Relaxed surfaces of Zr4SiGe3 (Pmm2)

Miller indices refer to the conventional cell with roughly a = 3.8 Å, b = 3.8 Å, c = 10.1 Å. A slab's termination, or an adsorbate's site, needn't be the most stable one. Unless it was free, the lattice is the bulk crystal's, which may come from another functional.

A (111) slab (9 Ge, 3 Si and 12 Zr atoms), relaxed in RPBE with the first 12 atoms held:
24
Lattice="5.4591 0 0 -2.7071 10.5479 0 0 0 21.1497" pbc="T T F"
Ge 4.207 1.279 6.117
Si 2.828 6.526 6.218
Zr 1.408 1.743 6.538
Zr 0.021 6.996 6.571
Ge 0.032 9.739 6.746
Ge 1.385 4.489 6.796
Zr 4.11 3.927 7.036
Zr 2.761 9.153 7.016
Ge 1.354 0.514 8.895
Si 0 5.755 8.887
Zr 4.083 1.069 9.044
Zr 2.73 6.314 9.036
Zr 1.304 3.213 9.609
Zr -0.061 8.421 9.597
Ge 4.024 3.778 9.73
Ge 2.649 9.021 9.729
Zr 1.281 0.345 11.622
Zr -0.062 5.62 11.579
Si 2.657 5.032 11.753
Ge 1.304 10.336 11.921
Zr 4.008 2.532 12.092
Zr 2.633 7.743 12.081
Ge 1.227 3.023 12.515
Ge -0.167 8.248 12.521

A (111) slab with N added as an adsorbate (9 Ge, 1 N, 3 Si and 12 Zr atoms), relaxed in RPBE with the first 12 atoms held:
25
Lattice="5.4591 0 0 -2.7071 10.5479 0 0 0 21.1497" pbc="T T F"
Ge 1.27 3.004 6.129
Ge -0.12 8.232 6.125
Zr 4.051 2.507 6.537
Zr 2.679 7.719 6.549
Ge 1.35 10.316 6.742
Si 2.698 5.013 6.898
Zr 1.329 0.328 7.028
Zr -0.018 5.604 7.068
Ge 4.083 3.754 8.887
Ge 2.73 8.979 8.9
Zr 1.354 3.184 9.039
Zr 0 8.396 9.056
Zr 4.143 1.01 9.607
Zr 2.771 6.291 9.572
Ge 1.438 0.485 9.729
Si 0.052 5.719 9.766
Ge 1.393 4.453 11.631
Zr 2.771 9.189 11.625
Zr 4.118 3.982 11.738
Ge 0.044 9.737 11.907
Zr 1.411 1.721 12.099
Zr -0.064 6.918 12.173
Si 2.687 6.573 12.475
Ge 4.2 1.296 12.575
N -1.391 5.635 13.097

A (111) slab with N added as an adsorbate (9 Ge, 1 N, 3 Si and 12 Zr atoms), relaxed in RPBE with the first 12 atoms held:
25
Lattice="5.4591 0 0 -2.7071 10.5479 0 0 0 21.1497" pbc="T T F"
Ge 4.207 1.279 6.117
Si 2.828 6.526 6.218
Zr 1.408 1.743 6.538
Zr 0.021 6.996 6.571
Ge 0.032 9.739 6.746
Ge 1.385 4.489 6.796
Zr 4.11 3.927 7.036
Zr 2.761 9.153 7.016
Ge 1.354 0.514 8.895
Si 0 5.755 8.887
Zr 4.083 1.069 9.044
Zr 2.73 6.314 9.036
Zr 1.353 3.233 9.646
Zr -0.087 8.432 9.566
Ge 4.075 3.766 9.714
Ge 2.623 9.008 9.742
Zr 1.264 0.36 11.583
Zr 0.02 5.652 11.677
Si 2.742 4.965 11.818
Ge 1.289 10.393 11.911
Zr 4.038 2.566 12.099
Zr 2.52 7.756 12.203
Ge -0.279 8.458 12.449
Ge 1.265 2.922 12.539
N 1.704 6.019 12.849
